Relaxed structures from a DFT study of the step SbH3(g) → SbH2* + H* (at the two atoms of one dimer (bare Ge and bare Ge)) on otherwise H-covered Si(001)-2×1

They can include metastable forms, forms that only their symmetry keeps from distorting, and reference structures, such as a clean host or a free molecule. Many lattices were held, and may come from another functional. Learned potentials proposed many of the starting structures, and made any amorphous part.

A slab (2 Ge, 49 H, 1 Sb and 110 Si atoms), relaxed in r2SCAN+rVV10 with the first 64 atoms held:
162
Lattice="15.3748 0 0 0 15.3748 0 0 0 22" pbc="T T F"
H 1.922 0.789 4.75
H 5.766 0.789 4.75
H 9.609 0.789 4.75
H 13.453 0.789 4.75
H 1.922 3.055 4.75
H 5.766 3.055 4.75
H 9.609 3.055 4.75
H 13.453 3.055 4.75
H 1.922 4.633 4.75
H 5.766 4.633 4.75
H 9.609 4.633 4.75
H 13.453 4.633 4.75
H 1.922 6.899 4.75
H 5.766 6.899 4.75
H 9.609 6.899 4.75
H 13.453 6.899 4.75
H 1.922 8.476 4.75
H 5.766 8.476 4.75
H 9.609 8.476 4.75
H 13.453 8.476 4.75
H 1.922 10.742 4.75
H 5.766 10.742 4.75
H 9.609 10.742 4.75
H 13.453 10.742 4.75
H 1.922 12.32 4.75
H 5.766 12.32 4.75
H 9.609 12.32 4.75
H 13.453 12.32 4.75
H 1.922 14.586 4.75
H 5.766 14.586 4.75
H 9.609 14.586 4.75
H 13.453 14.586 4.75
Si 1.922 1.922 5.718
Si 5.766 1.922 5.718
Si 9.609 1.922 5.718
Si 13.453 1.922 5.718
Si 1.922 5.766 5.718
Si 5.766 5.766 5.718
Si 9.609 5.766 5.718
Si 13.453 5.766 5.718
Si 1.922 9.609 5.718
Si 5.766 9.609 5.718
Si 9.609 9.609 5.718
Si 13.453 9.609 5.718
Si 1.922 13.453 5.718
Si 5.766 13.453 5.718
Si 9.609 13.453 5.718
Si 13.453 13.453 5.718
Si 0 1.922 7.077
Si 3.844 1.922 7.077
Si 7.687 1.922 7.077
Si 11.531 1.922 7.077
Si 0 5.766 7.077
Si 3.844 5.766 7.077
Si 7.687 5.766 7.077
Si 11.531 5.766 7.077
Si 0 9.609 7.077
Si 3.844 9.609 7.077
Si 7.687 9.609 7.077
Si 11.531 9.609 7.077
Si 0 13.453 7.077
Si 3.844 13.453 7.077
Si 7.687 13.453 7.077
Si 11.531 13.453 7.077
Si 3.876 0 8.433
Si 7.654 0 8.432
Si 11.565 0 8.432
Si 15.343 0 8.432
Si 3.875 3.843 8.432
Si 7.654 3.843 8.432
Si 11.563 3.844 8.433
Si 15.343 3.843 8.432
Si 3.877 7.687 8.434
Si 7.656 7.687 8.435
Si 11.563 7.687 8.435
Si 15.341 7.687 8.434
Si 3.875 11.532 8.431
Si 7.655 11.532 8.432
Si 11.564 11.531 8.433
Si 15.343 11.532 8.432
Si 1.922 0.001 9.706
Si 9.609 0 9.703
Si 1.921 3.844 9.706
Si 9.607 3.842 9.704
Si 1.921 7.687 9.706
Si 9.609 7.687 9.712
Si 1.922 11.532 9.705
Si 9.609 11.531 9.706
Si 5.765 0.001 9.873
Si 13.454 0 9.872
Si 5.764 3.841 9.871
Si 13.455 3.842 9.872
Si 5.768 7.687 9.876
Si 13.452 7.687 9.876
Si 5.764 11.534 9.87
Si 13.455 11.533 9.871
Si 1.922 1.922 11.02
Si 9.609 1.92 11.017
Si 1.92 5.766 11.021
Si 9.607 5.762 11.022
Si 1.922 9.61 11.019
Si 9.609 9.611 11.024
Si 1.922 13.453 11.019
Si 9.61 13.454 11.017
Si 5.766 1.922 11.275
Si 13.454 1.921 11.273
Si 5.764 5.761 11.273
Si 13.456 5.762 11.273
Si 5.763 9.615 11.27
Si 13.456 9.614 11.272
Si 5.765 13.454 11.274
Si 13.454 13.454 11.273
Si 0.11 1.922 12.513
Si 3.734 1.922 12.512
Si 7.798 1.917 12.511
Si 11.422 1.916 12.508
Si 7.792 5.737 12.51
Si 11.425 5.737 12.501
Si 0.109 5.766 12.517
Si 3.734 5.765 12.512
Si 0.111 9.611 12.512
Si 3.734 9.612 12.511
Si 7.791 9.64 12.507
Si 11.427 9.632 12.507
Si 0.11 13.454 12.512
Si 3.734 13.454 12.512
Si 7.798 13.46 12.51
Si 11.422 13.459 12.509
Si 0.718 0.001 13.73
Si 3.126 0.001 13.729
Si 8.407 0.001 13.73
Si 10.814 0 13.729
Si 0.718 3.843 13.732
Si 3.125 3.844 13.73
Si 8.41 3.829 13.735
Si 10.818 3.829 13.732
Si 0.723 7.69 13.729
Si 3.13 7.689 13.727
Si 0.719 11.533 13.73
Si 3.126 11.532 13.73
Si 8.408 11.548 13.733
Si 10.816 11.544 13.73
Ge 8.366 7.691 13.765
Ge 10.864 7.682 13.782
H 0.185 0 15.123
H 3.66 0.001 15.123
H 7.872 -0.001 15.122
H 11.351 0.001 15.121
H 0.184 3.842 15.126
H 3.661 3.844 15.124
H 7.872 3.831 15.128
H 11.36 3.829 15.121
H 0.198 7.695 15.127
H 3.663 7.69 15.121
H 0.184 11.531 15.124
H 3.661 11.532 15.123
H 7.872 11.543 15.126
H 11.353 11.542 15.123
H 7.815 7.69 15.203
H 13.103 6.658 15.791
Sb 11.811 7.698 16.253
H 10.839 6.333 16.642

A slab (2 Ge, 49 H, 1 Sb and 110 Si atoms), relaxed in rev-vdW-DF2 with the first 64 atoms held:
162
Lattice="15.3748 0 0 0 15.3748 0 0 0 22" pbc="T T F"
H 1.922 0.789 4.75
H 5.766 0.789 4.75
H 9.609 0.789 4.75
H 13.453 0.789 4.75
H 1.922 3.055 4.75
H 5.766 3.055 4.75
H 9.609 3.055 4.75
H 13.453 3.055 4.75
H 1.922 4.633 4.75
H 5.766 4.633 4.75
H 9.609 4.633 4.75
H 13.453 4.633 4.75
H 1.922 6.899 4.75
H 5.766 6.899 4.75
H 9.609 6.899 4.75
H 13.453 6.899 4.75
H 1.922 8.476 4.75
H 5.766 8.476 4.75
H 9.609 8.476 4.75
H 13.453 8.476 4.75
H 1.922 10.742 4.75
H 5.766 10.742 4.75
H 9.609 10.742 4.75
H 13.453 10.742 4.75
H 1.922 12.32 4.75
H 5.766 12.32 4.75
H 9.609 12.32 4.75
H 13.453 12.32 4.75
H 1.922 14.586 4.75
H 5.766 14.586 4.75
H 9.609 14.586 4.75
H 13.453 14.586 4.75
Si 1.922 1.922 5.718
Si 5.766 1.922 5.718
Si 9.609 1.922 5.718
Si 13.453 1.922 5.718
Si 1.922 5.766 5.718
Si 5.766 5.766 5.718
Si 9.609 5.766 5.718
Si 13.453 5.766 5.718
Si 1.922 9.609 5.718
Si 5.766 9.609 5.718
Si 9.609 9.609 5.718
Si 13.453 9.609 5.718
Si 1.922 13.453 5.718
Si 5.766 13.453 5.718
Si 9.609 13.453 5.718
Si 13.453 13.453 5.718
Si 0 1.922 7.077
Si 3.844 1.922 7.077
Si 7.687 1.922 7.077
Si 11.531 1.922 7.077
Si 0 5.766 7.077
Si 3.844 5.766 7.077
Si 7.687 5.766 7.077
Si 11.531 5.766 7.077
Si 0 9.609 7.077
Si 3.844 9.609 7.077
Si 7.687 9.609 7.077
Si 11.531 9.609 7.077
Si 0 13.453 7.077
Si 3.844 13.453 7.077
Si 7.687 13.453 7.077
Si 11.531 13.453 7.077
Si 3.876 0 8.444
Si 7.654 0 8.443
Si 11.565 0 8.443
Si 15.343 0 8.443
Si 3.875 3.843 8.443
Si 7.654 3.843 8.443
Si 11.563 3.844 8.445
Si 15.343 3.843 8.443
Si 3.878 7.687 8.446
Si 7.657 7.687 8.446
Si 11.562 7.687 8.447
Si 15.341 7.687 8.445
Si 3.875 11.532 8.442
Si 7.655 11.532 8.444
Si 11.563 11.531 8.444
Si 15.343 11.532 8.443
Si 1.922 0.001 9.728
Si 9.609 0 9.724
Si 1.921 3.844 9.729
Si 9.607 3.843 9.727
Si 1.922 7.687 9.728
Si 9.609 7.687 9.736
Si 1.922 11.532 9.727
Si 9.609 11.529 9.729
Si 5.765 0.001 9.892
Si 13.454 0 9.891
Si 5.764 3.841 9.89
Si 13.455 3.842 9.89
Si 5.768 7.687 9.896
Si 13.451 7.687 9.895
Si 5.764 11.535 9.888
Si 13.455 11.533 9.889
Si 9.609 1.92 11.049
Si 9.61 13.454 11.05
Si 1.921 1.923 11.054
Si 1.92 5.766 11.055
Si 9.607 5.762 11.059
Si 1.923 9.61 11.052
Si 9.609 9.61 11.061
Si 1.922 13.453 11.053
Si 5.765 1.922 11.302
Si 13.454 1.921 11.3
Si 5.764 5.76 11.301
Si 13.457 5.761 11.301
Si 5.763 9.616 11.298
Si 13.457 9.614 11.299
Si 5.765 13.454 11.301
Si 13.454 13.454 11.3
Si 11.424 1.916 12.548
Si 11.429 5.735 12.544
Si 11.432 9.631 12.55
Si 7.795 13.46 12.55
Si 11.425 13.459 12.549
Si 0.107 1.923 12.554
Si 3.736 1.922 12.554
Si 7.795 1.916 12.551
Si 7.788 5.737 12.555
Si 0.107 5.766 12.559
Si 3.737 5.764 12.553
Si 0.109 9.61 12.553
Si 3.738 9.612 12.552
Si 7.787 9.64 12.552
Si 0.107 13.454 12.553
Si 3.737 13.454 12.553
Si 0.713 0 13.784
Si 3.13 0 13.784
Si 8.403 0.001 13.783
Si 10.819 0 13.782
Si 0.712 3.843 13.788
Si 3.129 3.844 13.786
Si 8.405 3.827 13.79
Si 10.822 3.827 13.787
Si 0.721 7.69 13.783
Si 3.137 7.689 13.781
Ge 8.359 7.691 13.831
Ge 10.877 7.681 13.848
Si 0.714 11.532 13.784
Si 3.131 11.532 13.784
Si 8.404 11.549 13.787
Si 10.821 11.545 13.784
H 0.167 -0.001 15.187
H 3.676 0 15.187
H 7.855 -0.001 15.185
H 11.368 0.001 15.184
H 0.166 3.843 15.191
H 3.677 3.844 15.188
H 7.857 3.827 15.192
H 11.375 3.825 15.186
H 0.186 7.695 15.19
H 3.682 7.69 15.184
H 0.166 11.53 15.187
H 3.677 11.532 15.187
H 7.856 11.546 15.19
H 11.369 11.543 15.187
H 7.791 7.69 15.279
H 13.151 6.651 15.852
Sb 11.851 7.705 16.335
H 10.874 6.321 16.73

A slab (2 Ge, 49 H, 1 Sb and 110 Si atoms), relaxed in PBEsol with the first 64 atoms held:
162
Lattice="15.3748 0 0 0 15.3748 0 0 0 22" pbc="T T F"
H 1.922 0.789 4.75
H 5.766 0.789 4.75
H 9.609 0.789 4.75
H 13.453 0.789 4.75
H 1.922 3.055 4.75
H 5.766 3.055 4.75
H 9.609 3.055 4.75
H 13.453 3.055 4.75
H 1.922 4.633 4.75
H 5.766 4.633 4.75
H 9.609 4.633 4.75
H 13.453 4.633 4.75
H 1.922 6.899 4.75
H 5.766 6.899 4.75
H 9.609 6.899 4.75
H 13.453 6.899 4.75
H 1.922 8.476 4.75
H 5.766 8.476 4.75
H 9.609 8.476 4.75
H 13.453 8.476 4.75
H 1.922 10.742 4.75
H 5.766 10.742 4.75
H 9.609 10.742 4.75
H 13.453 10.742 4.75
H 1.922 12.32 4.75
H 5.766 12.32 4.75
H 9.609 12.32 4.75
H 13.453 12.32 4.75
H 1.922 14.586 4.75
H 5.766 14.586 4.75
H 9.609 14.586 4.75
H 13.453 14.586 4.75
Si 1.922 1.922 5.718
Si 5.766 1.922 5.718
Si 9.609 1.922 5.718
Si 13.453 1.922 5.718
Si 1.922 5.766 5.718
Si 5.766 5.766 5.718
Si 9.609 5.766 5.718
Si 13.453 5.766 5.718
Si 1.922 9.609 5.718
Si 5.766 9.609 5.718
Si 9.609 9.609 5.718
Si 13.453 9.609 5.718
Si 1.922 13.453 5.718
Si 5.766 13.453 5.718
Si 9.609 13.453 5.718
Si 13.453 13.453 5.718
Si 0 1.922 7.077
Si 3.844 1.922 7.077
Si 7.687 1.922 7.077
Si 11.531 1.922 7.077
Si 0 5.766 7.077
Si 3.844 5.766 7.077
Si 7.687 5.766 7.077
Si 11.531 5.766 7.077
Si 0 9.609 7.077
Si 3.844 9.609 7.077
Si 7.687 9.609 7.077
Si 11.531 9.609 7.077
Si 0 13.453 7.077
Si 3.844 13.453 7.077
Si 7.687 13.453 7.077
Si 11.531 13.453 7.077
Si 3.878 0 8.433
Si 7.652 0 8.432
Si 11.567 0 8.432
Si 15.341 0 8.433
Si 3.878 3.843 8.432
Si 7.653 3.843 8.433
Si 11.565 3.844 8.433
Si 15.341 3.843 8.432
Si 3.879 7.687 8.434
Si 7.654 7.687 8.435
Si 11.565 7.687 8.435
Si 15.339 7.687 8.434
Si 3.877 11.532 8.432
Si 7.653 11.532 8.433
Si 11.565 11.531 8.433
Si 15.341 11.532 8.432
Si 1.922 0 9.705
Si 9.61 0 9.703
Si 1.922 3.844 9.705
Si 9.609 3.844 9.706
Si 1.922 7.687 9.705
Si 9.609 7.687 9.711
Si 1.922 11.531 9.705
Si 9.609 11.531 9.706
Si 5.765 0 9.874
Si 13.454 0 9.874
Si 5.764 3.842 9.872
Si 13.455 3.841 9.873
Si 5.767 7.687 9.877
Si 13.452 7.687 9.877
Si 5.764 11.534 9.872
Si 13.454 11.533 9.873
Si 1.922 1.922 11.021
Si 9.61 1.921 11.019
Si 1.922 5.765 11.021
Si 9.61 5.764 11.027
Si 1.922 9.609 11.021
Si 9.608 9.61 11.026
Si 1.922 13.453 11.021
Si 9.61 13.454 11.019
Si 5.765 1.921 11.273
Si 13.454 1.921 11.274
Si 5.764 5.761 11.272
Si 13.457 5.761 11.273
Si 5.763 9.615 11.271
Si 13.455 9.613 11.273
Si 5.765 13.454 11.273
Si 13.454 13.454 11.273
Si 0.109 1.922 12.511
Si 3.735 1.922 12.511
Si 7.796 1.916 12.509
Si 11.423 1.917 12.509
Si 7.791 5.74 12.51
Si 11.429 5.74 12.507
Si 0.11 5.764 12.512
Si 3.736 5.764 12.51
Si 0.109 9.61 12.512
Si 3.735 9.611 12.51
Si 7.79 9.637 12.509
Si 11.426 9.632 12.507
Si 0.109 13.454 12.511
Si 3.735 13.454 12.511
Si 7.796 13.461 12.508
Si 11.424 13.46 12.509
Si 0.723 0 13.725
Si 3.122 0.001 13.725
Si 8.411 0.001 13.725
Si 10.81 0.001 13.725
Si 0.723 3.843 13.726
Si 3.122 3.843 13.725
Si 8.411 3.829 13.728
Si 10.811 3.83 13.728
Si 0.726 7.687 13.722
Si 3.126 7.688 13.721
Si 0.723 11.532 13.725
Si 3.122 11.532 13.725
Si 8.41 11.548 13.727
Si 10.81 11.545 13.724
Ge 8.372 7.689 13.766
Ge 10.865 7.686 13.79
H 0.189 0 15.134
H 3.656 0.001 15.134
H 7.875 0 15.133
H 11.346 0.001 15.133
H 0.189 3.842 15.135
H 3.657 3.844 15.134
H 7.875 3.829 15.136
H 11.346 3.834 15.137
H 0.192 7.685 15.132
H 3.658 7.689 15.131
H 0.189 11.531 15.134
H 3.656 11.532 15.134
H 7.875 11.545 15.135
H 11.345 11.538 15.134
H 7.819 7.689 15.212
H 13.346 7.467 15.764
Sb 11.725 7.79 16.286
H 11.439 6.09 16.458
